Relaxed structures: I-42d ZnGeP2(100) on F-43m BeSe(110)

2 cells of ZnGeP2(100) on 6 of BeSe(110), with [001] along [001]; the film is strained by +0.7% and −3.5% in the plane and +1.5% along its normal. The learned potential PET-MAD placed the film on the substrate, for up to three pairs of terminations. DFT then relaxed up to 6 Å on each side of the interface, with the rest of the substrate held and the rest of the film rigid, and the same atoms of each slab alone.

The interface (60 Be, 36 Ge, 72 P, 60 Se and 36 Zn atoms), relaxed in r2SCAN+rVV10:
264
Lattice="0 10.311 0 -10.9365 0 0 0 0 56" pbc="T T F"
Se -10.934 1.208 6.554
Se -7.289 1.208 6.554
Se -3.643 1.208 6.554
Se -10.934 6.363 6.554
Se -7.289 6.363 6.554
Se -3.643 6.363 6.554
Be -9.112 2.209 7.101
Be -5.466 2.209 7.101
Be -1.821 2.209 7.101
Be -9.112 7.365 7.101
Be -5.466 7.365 7.101
Be -1.821 7.365 7.101
Be -10.934 0.011 8.432
Be -7.288 0.011 8.432
Be -3.643 0.011 8.432
Be -10.934 5.167 8.432
Be -7.288 5.167 8.432
Be -3.643 5.167 8.432
Se -9.112 3.871 8.494
Se -5.467 3.871 8.494
Se -1.821 3.871 8.494
Se -9.112 9.027 8.494
Se -5.467 9.027 8.494
Se -1.821 9.027 8.494
Se -7.29 1.28 10.301
Se -3.645 1.28 10.301
Se 0.001 1.28 10.301
Be -9.112 2.573 10.323
Be -5.467 2.573 10.323
Be -1.821 2.573 10.323
Se -7.29 6.436 10.301
Se -3.645 6.436 10.301
Se 0.001 6.436 10.301
Be -9.112 7.729 10.323
Be -5.467 7.729 10.323
Be -1.821 7.729 10.323
Be -7.291 0 12.122
Be -3.646 0 12.122
Be 0 0 12.122
Se -9.114 3.867 12.122
Se -5.468 3.867 12.122
Se -1.823 3.867 12.122
Be -7.291 5.155 12.122
Be -3.646 5.155 12.122
Be 0 5.155 12.122
Se -9.114 9.022 12.122
Se -5.468 9.022 12.122
Se -1.823 9.022 12.122
Se -7.291 1.289 13.945
Se -3.646 1.289 13.945
Se 0 1.289 13.945
Be -9.114 2.578 13.945
Be -5.468 2.578 13.945
Be -1.823 2.578 13.945
Se -7.291 6.444 13.945
Se -3.646 6.444 13.945
Se 0 6.444 13.945
Be -9.114 7.733 13.945
Be -5.468 7.733 13.945
Be -1.823 7.733 13.945
Be -7.291 0 15.768
Be -3.646 0 15.768
Be 0 0 15.768
Se -9.114 3.867 15.768
Se -5.468 3.867 15.768
Se -1.823 3.867 15.768
Be -7.291 5.155 15.768
Be -3.646 5.155 15.768
Be 0 5.155 15.768
Se -9.114 9.022 15.768
Se -5.468 9.022 15.768
Se -1.823 9.022 15.768
Se -7.291 1.289 17.59
Se -3.646 1.289 17.59
Se 0 1.289 17.59
Be -9.114 2.578 17.59
Be -5.468 2.578 17.59
Be -1.823 2.578 17.59
Se -7.291 6.444 17.59
Se -3.646 6.444 17.59
Se 0 6.444 17.59
Be -9.114 7.733 17.59
Be -5.468 7.733 17.59
Be -1.823 7.733 17.59
Be -7.281 5.102 19.34
Be -7.309 0.008 19.419
Se -5.46 3.824 19.392
Se -1.844 3.845 19.39
Se -9.112 3.852 19.401
Be -3.659 5.144 19.44
Be -0.012 5.121 19.377
Se -9.13 9.054 19.408
Se -1.828 9.055 19.375
Be -3.627 0.025 19.471
Be -0.008 0.074 19.479
Se -5.46 9.052 19.452
Se -7.29 6.473 21.078
Se -0.041 6.482 21.131
Be -5.446 7.636 21.137
Be -9.159 7.694 21.136
Be -1.77 2.482 21.171
Be -9.212 2.579 21.244
Be -5.395 2.556 21.236
Be -1.901 7.794 21.171
Se -10.919 1.242 21.337
Se -7.311 1.278 21.3
Se -3.658 6.431 21.323
Se -3.632 1.204 21.403
Se -1.795 3.934 22.838
Be -7.224 5.123 22.779
Be -7.316 9.997 22.762
Se -5.448 3.856 22.949
Se -9.105 3.989 23.005
Be -0.137 5.376 23.027
Se -1.841 8.962 23
Se -8.933 8.621 23.212
Be -3.646 5.067 23.266
Be -3.531 0.018 23.497
Se -5.5 9.106 23.48
Ge -1.18 7.08 24.446
Ge -7.658 6.625 24.483
Zn -7.775 2.751 24.742
Zn -1.643 2.659 24.807
Be -10.019 9.709 24.812
P -3.132 6.037 25.352
P -3.144 1.046 25.471
P -6.28 8.253 25.582
P -8.841 0.918 25.651
P -6.064 3.806 25.89
P -0.405 8.64 25.936
P -10.852 3.986 25.99
P -9.202 5.638 26.172
Ge -4.622 2.265 26.918
Zn -4.571 7.22 26.861
Ge -1.898 4.889 27.048
Zn -7.369 9.914 26.962
Zn -1.962 9.971 27.008
Ge -9.97 2.193 27.261
Zn -10.176 7.381 27.419
Ge -7.472 4.641 27.461
P -5.919 0.883 28.335
P -3.256 3.506 28.353
P -3.33 8.627 28.419
P -0.571 0.934 28.465
P -6.065 6.15 28.472
P -8.686 8.697 28.547
P -0.686 6.073 28.624
P -8.751 3.358 28.806
Zn -4.64 4.791 29.822
Ge -4.657 9.919 29.817
Zn -7.23 2.055 29.909
Zn -1.942 2.237 29.856
Zn -10.171 4.79 29.929
Ge -7.377 7.386 29.903
Ge -1.991 7.421 29.886
Ge -10.14 9.967 29.859
P -6.029 8.655 31.222
P -0.561 8.655 31.222
P -8.787 0.921 31.251
P -3.319 0.921 31.251
P -6.031 3.501 31.281
P -0.563 3.501 31.281
P -8.742 6.079 31.251
P -3.274 6.079 31.251
Ge -10.132 2.209 32.628
Ge -4.664 2.209 32.628
Ge -7.399 4.79 32.628
Ge -1.931 4.79 32.628
Zn -10.132 7.37 32.63
Zn -4.664 7.37 32.63
Zn -7.397 9.94 32.628
Zn -1.929 9.94 32.628
P -6.008 0.923 34.008
P -0.54 0.923 34.008
P -8.764 3.499 33.979
P -3.295 3.499 33.979
P -6.053 6.077 34.008
P -0.585 6.077 34.008
P -8.765 8.656 34.038
P -3.297 8.656 34.038
Zn -7.398 2.214 35.387
Zn -1.93 2.214 35.387
Zn -10.132 4.785 35.385
Zn -4.663 4.785 35.385
Ge -7.398 7.364 35.385
Ge -1.93 7.364 35.385
Ge -10.133 9.946 35.385
Ge -4.665 9.946 35.385
P -6.029 8.655 36.736
P -0.561 8.655 36.736
P -8.787 0.921 36.765
P -3.319 0.921 36.765
P -6.031 3.501 36.795
P -0.563 3.501 36.795
P -8.742 6.079 36.765
P -3.274 6.079 36.765
Ge -10.132 2.209 38.142
Ge -4.664 2.209 38.142
Ge -7.399 4.79 38.143
Ge -1.931 4.79 38.143
Zn -10.132 7.37 38.144
Zn -4.664 7.37 38.144
Zn -7.397 9.94 38.142
Zn -1.929 9.94 38.142
P -6.008 0.923 39.522
P -0.54 0.923 39.522
P -8.764 3.499 39.493
P -3.295 3.499 39.493
P -6.053 6.077 39.522
P -0.585 6.077 39.522
P -8.765 8.656 39.552
P -3.297 8.656 39.552
Zn -7.398 2.214 40.901
Zn -1.93 2.214 40.901
Zn -10.132 4.785 40.9
Zn -4.663 4.785 40.9
Ge -7.398 7.364 40.899
Ge -1.93 7.364 40.899
Ge -10.133 9.946 40.9
Ge -4.665 9.946 40.9
P -8.787 0.921 42.279
P -3.319 0.921 42.279
P -6.031 3.501 42.31
P -0.563 3.501 42.31
P -8.742 6.079 42.28
P -3.274 6.079 42.28
P -6.029 8.655 42.25
P -0.561 8.655 42.25
Zn -10.075 7.415 43.614
Zn -4.606 7.415 43.614
Ge -10.161 2.187 43.669
Ge -4.693 2.187 43.669
Ge -7.405 4.775 43.66
Ge -1.937 4.775 43.66
Zn -7.37 9.972 43.688
Zn -1.901 9.972 43.688
P -5.975 6.093 44.918
P -0.507 6.093 44.918
P -8.805 3.478 45.006
P -3.337 3.478 45.006
P -6.012 0.941 45.13
P -0.544 0.941 45.13
P -8.744 8.66 45.058
P -3.276 8.66 45.058
Ge -7.301 7.349 46.306
Ge -1.833 7.349 46.306
Zn -10.206 4.781 46.42
Zn -4.737 4.781 46.42
Zn -7.558 2.152 46.504
Zn -2.09 2.152 46.504
Ge -10.063 9.943 46.494
Ge -4.595 9.943 46.494
P -8.269 5.65 47.616
P -2.801 5.65 47.616
P -6.625 4.109 47.726
P -1.156 4.109 47.726
P -5.824 8.378 47.817
P -0.356 8.378 47.817
P -9.045 1.071 48.004
P -3.576 1.071 48.004
Zn -7.412 9.914 48.19
Zn -1.943 9.914 48.19
Ge -6.857 5.546 49.499
Ge -1.388 5.546 49.499

The strained slab of I-42d ZnGeP2(100) alone (36 Ge, 72 P and 36 Zn atoms), relaxed in r2SCAN+rVV10:
144
Lattice="0 10.311 0 -10.9365 0 0 0 0 40.32" pbc="T T F"
Ge -6.777 6.502 7.462
Ge -1.313 6.51 7.458
Zn -7.439 2.185 8.696
Zn -1.971 2.184 8.693
P -9.078 0.722 8.914
P -3.61 0.722 8.911
P -5.852 3.715 9.113
P -0.383 3.714 9.109
P -6.667 8.007 9.191
P -1.2 8.008 9.191
P -8.281 6.491 9.304
P -2.812 6.49 9.305
Ge -10.072 2.174 10.431
Ge -4.602 2.173 10.431
Zn -7.576 9.993 10.433
Zn -2.109 9.993 10.433
Zn -10.237 7.343 10.521
Zn -4.768 7.343 10.521
Ge -7.327 4.764 10.604
Ge -1.857 4.762 10.602
P -6.024 0.876 11.792
P -0.555 0.875 11.792
P -8.756 3.455 11.863
P -3.288 3.455 11.863
P -8.824 8.647 11.907
P -3.356 8.647 11.907
P -6.006 6.013 11.996
P -0.539 6.013 11.995
Zn -7.385 2.147 13.24
Zn -1.916 2.147 13.24
Zn -10.091 4.7 13.309
Zn -4.622 4.7 13.309
Ge -7.424 7.343 13.263
Ge -1.956 7.343 13.263
Ge -10.179 9.934 13.257
Ge -4.71 9.934 13.257
P -8.806 0.887 14.642
P -3.338 0.887 14.642
P -8.761 6.045 14.642
P -3.293 6.045 14.642
P -6.049 8.621 14.613
P -0.581 8.621 14.613
P -6.051 3.467 14.672
P -0.582 3.467 14.672
Ge -10.151 2.175 16.019
Ge -4.683 2.175 16.019
Ge -7.418 4.756 16.019
Ge -1.95 4.756 16.019
Zn -10.151 7.336 16.021
Zn -4.683 7.336 16.021
Zn -7.417 9.907 16.019
Zn -1.948 9.907 16.019
P -6.027 0.889 17.399
P -0.559 0.889 17.399
P -8.783 3.465 17.37
P -3.315 3.465 17.37
P -6.072 6.043 17.399
P -0.604 6.043 17.399
P -8.785 8.623 17.429
P -3.317 8.623 17.429
Zn -7.417 2.18 18.778
Zn -1.949 2.18 18.778
Zn -10.151 4.751 18.776
Zn -4.683 4.751 18.776
Ge -7.417 7.331 18.776
Ge -1.949 7.331 18.776
Ge -10.152 9.912 18.776
Ge -4.684 9.912 18.776
P -6.049 8.621 20.127
P -0.581 8.621 20.127
P -8.806 0.887 20.156
P -3.338 0.887 20.156
P -6.051 3.467 20.186
P -0.582 3.467 20.186
P -8.761 6.045 20.156
P -3.293 6.045 20.156
Ge -10.151 2.175 21.533
Ge -4.683 2.175 21.533
Ge -7.418 4.756 21.534
Ge -1.95 4.756 21.534
Zn -10.151 7.336 21.535
Zn -4.683 7.336 21.535
Zn -7.417 9.907 21.533
Zn -1.948 9.907 21.533
P -6.027 0.889 22.913
P -0.559 0.889 22.913
P -8.783 3.465 22.884
P -3.315 3.465 22.884
P -6.072 6.043 22.913
P -0.604 6.043 22.913
P -8.785 8.623 22.943
P -3.317 8.623 22.943
Zn -7.417 2.18 24.292
Zn -1.949 2.18 24.292
Zn -10.151 4.751 24.29
Zn -4.683 4.751 24.29
Ge -7.417 7.331 24.29
Ge -1.949 7.331 24.29
Ge -10.152 9.912 24.291
Ge -4.684 9.912 24.291
P -6.049 8.621 25.641
P -0.581 8.621 25.641
P -8.806 0.887 25.67
P -3.338 0.887 25.67
P -6.051 3.467 25.701
P -0.582 3.467 25.701
P -8.761 6.045 25.671
P -3.293 6.045 25.671
Zn -10.094 7.382 27.005
Zn -4.625 7.382 27.005
Ge -10.18 2.153 27.06
Ge -4.712 2.153 27.06
Ge -7.424 4.742 27.051
Ge -1.956 4.742 27.051
Zn -7.389 9.938 27.079
Zn -1.921 9.938 27.079
P -5.995 6.059 28.309
P -0.526 6.059 28.309
P -8.824 3.445 28.397
P -3.356 3.445 28.397
P -8.763 8.626 28.449
P -3.295 8.626 28.449
P -6.031 0.907 28.521
P -0.563 0.907 28.521
Ge -7.321 7.315 29.697
Ge -1.852 7.315 29.697
Zn -10.225 4.747 29.811
Zn -4.757 4.747 29.811
Zn -7.577 2.118 29.895
Zn -2.109 2.118 29.895
Ge -10.082 9.909 29.885
Ge -4.614 9.909 29.885
P -8.288 5.616 31.006
P -2.82 5.616 31.006
P -6.644 4.076 31.117
P -1.175 4.076 31.117
P -5.844 8.344 31.208
P -0.376 8.344 31.208
P -9.064 1.037 31.395
P -3.596 1.037 31.395
Zn -7.431 9.881 31.581
Zn -1.963 9.881 31.581
Ge -6.876 5.513 32.89
Ge -1.408 5.513 32.89

The interface (60 Be, 36 Ge, 72 P, 60 Se and 36 Zn atoms), relaxed in r2SCAN+rVV10:
264
Lattice="0 10.311 0 -10.9365 0 0 0 0 56" pbc="T T F"
Se -10.934 1.208 6.547
Se -7.289 1.208 6.547
Se -3.643 1.208 6.547
Se -10.934 6.363 6.547
Se -7.289 6.363 6.547
Se -3.643 6.363 6.547
Be -9.112 2.209 7.095
Be -5.466 2.209 7.095
Be -1.821 2.209 7.095
Be -9.112 7.365 7.095
Be -5.466 7.365 7.095
Be -1.821 7.365 7.095
Be -10.934 0.011 8.425
Be -7.288 0.011 8.425
Be -3.643 0.011 8.425
Be -10.934 5.167 8.425
Be -7.288 5.167 8.425
Be -3.643 5.167 8.425
Se -9.112 3.871 8.487
Se -5.467 3.871 8.487
Se -1.821 3.871 8.487
Se -9.112 9.027 8.487
Se -5.467 9.027 8.487
Se -1.821 9.027 8.487
Se -7.29 1.28 10.294
Se -3.645 1.28 10.294
Se 0.001 1.28 10.294
Be -9.112 2.573 10.316
Be -5.467 2.573 10.316
Be -1.821 2.573 10.316
Se -7.29 6.436 10.294
Se -3.645 6.436 10.294
Se 0.001 6.436 10.294
Be -9.112 7.729 10.316
Be -5.467 7.729 10.316
Be -1.821 7.729 10.316
Be -7.291 0 12.116
Be -3.646 0 12.116
Be 0 0 12.116
Se -9.114 3.867 12.116
Se -5.468 3.867 12.116
Se -1.823 3.867 12.116
Be -7.291 5.155 12.116
Be -3.646 5.155 12.116
Be 0 5.155 12.116
Se -9.114 9.022 12.116
Se -5.468 9.022 12.116
Se -1.823 9.022 12.116
Se -7.291 1.289 13.938
Se -3.646 1.289 13.938
Se 0 1.289 13.938
Be -9.114 2.578 13.938
Be -5.468 2.578 13.938
Be -1.823 2.578 13.938
Se -7.291 6.444 13.938
Se -3.646 6.444 13.938
Se 0 6.444 13.938
Be -9.114 7.733 13.938
Be -5.468 7.733 13.938
Be -1.823 7.733 13.938
Be -7.291 0 15.761
Be -3.646 0 15.761
Be 0 0 15.761
Se -9.114 3.867 15.761
Se -5.468 3.867 15.761
Se -1.823 3.867 15.761
Be -7.291 5.155 15.761
Be -3.646 5.155 15.761
Be 0 5.155 15.761
Se -9.114 9.022 15.761
Se -5.468 9.022 15.761
Se -1.823 9.022 15.761
Se -7.291 1.289 17.584
Se -3.646 1.289 17.584
Se 0 1.289 17.584
Be -9.114 2.578 17.584
Be -5.468 2.578 17.584
Be -1.823 2.578 17.584
Se -7.291 6.444 17.584
Se -3.646 6.444 17.584
Se 0 6.444 17.584
Be -9.114 7.733 17.584
Be -5.468 7.733 17.584
Be -1.823 7.733 17.584
Be -7.29 10.254 19.349
Se -9.115 3.886 19.38
Se -5.472 3.89 19.383
Se -1.822 3.899 19.398
Be -10.927 5.198 19.429
Be -7.309 5.181 19.4
Be -3.64 5.188 19.433
Se -9.125 9.014 19.403
Se -5.453 8.986 19.434
Se -1.83 8.987 19.433
Be -3.631 10.287 19.388
Be -0.019 10.289 19.376
Se -7.306 1.244 21.124
Se -0.014 1.314 21.145
Be -5.497 2.482 21.092
Se -3.63 1.306 21.209
Be -9.114 2.562 21.169
Be -1.792 2.611 21.2
Se -3.641 6.41 21.324
Se -10.912 6.486 21.262
Se -7.327 6.512 21.253
Be -5.446 7.719 21.323
Be -9.163 7.845 21.327
Be -1.812 7.756 21.354
Be -7.447 4.834 22.581
Be -7.338 10.1 22.709
Be -3.63 10.081 22.73
Be -0.045 10.251 22.805
Se -5.601 3.756 22.865
Se -9.078 3.626 23.039
Se -1.726 3.924 23.001
Be -10.625 5.169 23.04
Be -3.706 5.011 23.117
Se -5.491 9.047 23.17
Se -9.164 9.112 23.214
Se -1.815 9.051 23.201
P -5.806 2.331 24.731
P -1.027 2.453 24.664
P -10.195 6.071 24.929
P -4.163 5.8 24.976
Zn -5.682 7.65 25.371
Ge -8.001 6.756 25.886
Zn -0.445 8.104 26.012
Zn -7.766 1.795 26.133
Ge -0.066 4.155 26.082
Ge -5.314 4.121 26.185
Zn -2.55 1.709 26.256
Ge -2.509 6.817 26.275
P -6.689 0.054 27.296
P -9.576 2.729 27.265
P -9.432 7.915 27.338
P -1.343 10.28 27.26
P -6.955 5.24 27.358
P -4.208 7.941 27.361
P -4.075 2.767 27.566
P -1.425 5.234 27.587
Ge -10.926 1.35 28.635
Zn -5.551 6.597 28.735
Ge -2.845 9.227 28.731
Ge -8.186 9.264 28.72
Ge -5.507 1.401 28.762
Zn -8.258 3.963 28.793
Zn -10.881 6.635 28.756
Zn -2.727 3.986 28.99
P -9.579 0.167 30.085
P -4.123 0.19 30.139
P -1.274 2.634 30.139
P -6.827 2.715 30.14
P -6.886 7.917 30.124
P -1.439 7.92 30.088
P -9.582 5.313 30.168
P -4.155 5.345 30.178
Zn -8.215 1.443 31.511
Zn -2.747 1.443 31.511
Ge -5.482 4.022 31.51
Ge -0.014 4.022 31.51
Ge -8.215 6.604 31.509
Ge -2.747 6.604 31.509
Zn -5.481 9.183 31.509
Zn -0.012 9.183 31.509
P -6.849 0.157 32.92
P -1.381 0.157 32.92
P -9.604 2.736 32.889
P -4.136 2.736 32.889
P -6.847 5.314 32.86
P -1.379 5.314 32.86
P -9.56 7.89 32.89
P -4.091 7.89 32.89
Ge -5.481 1.448 34.266
Ge -0.013 1.448 34.266
Zn -8.215 4.028 34.267
Zn -2.747 4.028 34.267
Zn -5.481 6.599 34.268
Zn -0.013 6.599 34.268
Ge -8.216 9.178 34.267
Ge -2.748 9.178 34.267
P -9.581 0.158 35.617
P -4.113 0.158 35.617
P -6.825 2.734 35.647
P -1.357 2.734 35.647
P -6.87 7.892 35.646
P -1.402 7.892 35.646
P -9.583 5.312 35.677
P -4.115 5.312 35.677
Zn -8.215 1.443 37.026
Zn -2.747 1.443 37.026
Ge -5.482 4.022 37.024
Ge -0.014 4.022 37.024
Ge -8.215 6.604 37.023
Ge -2.747 6.604 37.023
Zn -5.481 9.183 37.024
Zn -0.012 9.183 37.024
P -6.849 0.157 38.434
P -1.381 0.157 38.434
P -9.604 2.736 38.404
P -4.136 2.736 38.404
P -6.847 5.314 38.375
P -1.379 5.314 38.375
P -9.56 7.89 38.404
P -4.091 7.89 38.404
Ge -5.481 1.448 39.78
Ge -0.013 1.448 39.78
Zn -8.215 4.028 39.781
Zn -2.747 4.028 39.781
Zn -5.481 6.599 39.783
Zn -0.013 6.599 39.783
Ge -8.216 9.178 39.781
Ge -2.748 9.178 39.781
P -9.581 0.158 41.132
P -4.113 0.158 41.132
P -6.825 2.734 41.161
P -1.357 2.734 41.161
P -9.583 5.312 41.191
P -4.115 5.312 41.191
P -6.87 7.892 41.161
P -1.402 7.892 41.161
Zn -8.215 1.443 42.54
Zn -2.747 1.443 42.54
Ge -5.482 4.022 42.538
Ge -0.014 4.022 42.538
Ge -8.215 6.604 42.538
Ge -2.747 6.604 42.538
Zn -5.481 9.183 42.538
Zn -0.012 9.183 42.538
P -6.829 0.166 43.94
P -1.361 0.166 43.94
P -9.586 2.713 43.914
P -4.118 2.713 43.914
P -6.881 5.295 43.87
P -1.413 5.295 43.87
P -9.518 7.956 43.924
P -4.05 7.956 43.924
Zn -5.556 6.655 45.18
Zn -0.087 6.655 45.18
Ge -10.922 1.419 45.299
Ge -5.454 1.419 45.299
Zn -8.185 3.976 45.332
Zn -2.717 3.976 45.332
Ge -8.129 9.214 45.345
Ge -2.661 9.214 45.345
P -9.693 5.34 46.483
P -4.225 5.34 46.483
P -9.545 0.16 46.731
P -4.077 0.16 46.731
P -6.702 2.709 46.722
P -1.234 2.709 46.722
P -6.933 7.8 46.737
P -1.465 7.8 46.737
Zn -10.42 8.505 47.707
Zn -4.952 8.505 47.707
Zn -8.504 1.928 47.903
Zn -3.035 1.928 47.903
Ge -8.652 6.744 47.992
Ge -3.184 6.744 47.992
Ge -5.523 4.237 48.057
Ge -0.055 4.237 48.057
P -7.566 5.087 49.385
P -2.097 5.087 49.385
P -9.157 3.5 49.476
P -3.689 3.5 49.476

The strained slab of I-42d ZnGeP2(100) alone (36 Ge, 72 P and 36 Zn atoms), relaxed in r2SCAN+rVV10:
144
Lattice="0 10.311 0 -10.9365 0 0 0 0 38.4" pbc="T T F"
P -7.272 3.503 6.763
P -1.803 3.503 6.763
P -8.875 5.078 6.856
P -3.407 5.078 6.856
Ge -10.902 4.231 8.183
Ge -5.434 4.231 8.184
Ge -7.793 6.759 8.237
Ge -2.325 6.757 8.237
Zn -7.905 1.947 8.358
Zn -2.436 1.947 8.358
Zn -6.016 8.509 8.509
Zn -0.549 8.508 8.509
P -6.876 0.166 9.486
P -1.408 0.166 9.486
P -9.715 2.729 9.518
P -4.246 2.73 9.518
P -9.497 7.819 9.482
P -4.029 7.819 9.482
P -6.735 5.363 9.736
P -1.266 5.362 9.736
Ge -5.498 1.418 10.921
Ge -0.03 1.418 10.921
Zn -8.232 4.001 10.893
Zn -2.764 4.001 10.893
Ge -8.301 9.231 10.878
Ge -2.833 9.232 10.878
Zn -10.863 6.675 11.043
Zn -5.395 6.675 11.043
P -9.599 0.176 12.286
P -4.131 0.176 12.286
P -6.839 2.722 12.301
P -1.37 2.722 12.301
P -6.91 7.968 12.293
P -1.442 7.968 12.293
P -9.548 5.304 12.351
P -4.08 5.305 12.351
Zn -8.213 1.454 13.687
Zn -2.745 1.454 13.687
Ge -5.481 4.034 13.686
Ge -0.012 4.034 13.686
Ge -8.213 6.615 13.685
Ge -2.745 6.615 13.685
Zn -5.479 9.195 13.685
Zn -0.011 9.195 13.685
P -6.845 5.325 15.036
P -1.377 5.325 15.036
P -6.847 0.168 15.096
P -1.379 0.168 15.096
P -9.602 2.748 15.065
P -4.134 2.748 15.065
P -9.558 7.901 15.066
P -4.09 7.901 15.066
Ge -5.479 1.46 16.442
Ge -0.011 1.46 16.442
Zn -8.213 4.039 16.443
Zn -2.745 4.039 16.443
Zn -5.479 6.61 16.444
Zn -0.011 6.61 16.444
Ge -8.215 9.189 16.443
Ge -2.746 9.189 16.443
P -9.579 0.169 17.793
P -4.111 0.169 17.793
P -6.824 2.745 17.823
P -1.355 2.745 17.823
P -6.868 7.903 17.822
P -1.4 7.903 17.822
P -9.581 5.323 17.853
P -4.113 5.323 17.853
Zn -8.213 1.454 19.201
Zn -2.745 1.454 19.201
Ge -5.481 4.034 19.2
Ge -0.012 4.034 19.2
Ge -8.213 6.615 19.199
Ge -2.745 6.615 19.199
Zn -5.479 9.195 19.2
Zn -0.011 9.195 19.2
P -6.847 0.168 20.61
P -1.379 0.168 20.61
P -9.602 2.748 20.579
P -4.134 2.748 20.579
P -6.845 5.325 20.551
P -1.377 5.325 20.551
P -9.558 7.901 20.58
P -4.09 7.901 20.58
Ge -5.479 1.46 21.956
Ge -0.011 1.46 21.956
Zn -8.213 4.039 21.957
Zn -2.745 4.039 21.957
Zn -5.479 6.61 21.959
Zn -0.011 6.61 21.959
Ge -8.215 9.189 21.957
Ge -2.746 9.189 21.957
P -9.579 0.169 23.308
P -4.111 0.169 23.308
P -6.824 2.745 23.337
P -1.355 2.745 23.337
P -6.868 7.903 23.337
P -1.4 7.903 23.337
P -9.581 5.323 23.367
P -4.113 5.323 23.367
Zn -8.213 1.454 24.716
Zn -2.745 1.454 24.716
Ge -5.481 4.034 24.714
Ge -0.012 4.034 24.714
Ge -8.213 6.615 24.713
Ge -2.745 6.615 24.713
Zn -5.479 9.195 24.714
Zn -0.011 9.195 24.714
P -6.879 5.306 26.046
P -1.411 5.306 26.046
P -6.827 0.177 26.116
P -1.359 0.177 26.116
P -9.584 2.724 26.09
P -4.116 2.724 26.09
P -9.517 7.968 26.1
P -4.048 7.968 26.1
Zn -5.554 6.666 27.357
Zn -0.086 6.666 27.357
Ge -10.92 1.43 27.475
Ge -5.452 1.43 27.475
Zn -8.183 3.987 27.508
Zn -2.715 3.987 27.508
Ge -8.127 9.225 27.521
Ge -2.659 9.225 27.521
P -9.691 5.351 28.659
P -4.223 5.351 28.659
P -9.543 0.172 28.907
P -4.075 0.172 28.907
P -6.701 2.72 28.898
P -1.232 2.72 28.898
P -6.931 7.811 28.913
P -1.463 7.811 28.913
Zn -10.418 8.516 29.883
Zn -4.95 8.516 29.883
Zn -8.502 1.939 30.079
Zn -3.034 1.939 30.079
Ge -5.522 4.248 30.233
Ge -0.053 4.248 30.233
Ge -8.651 6.755 30.168
Ge -3.182 6.755 30.168
P -7.564 5.099 31.561
P -2.096 5.099 31.561
P -9.155 3.511 31.652
P -3.687 3.511 31.652
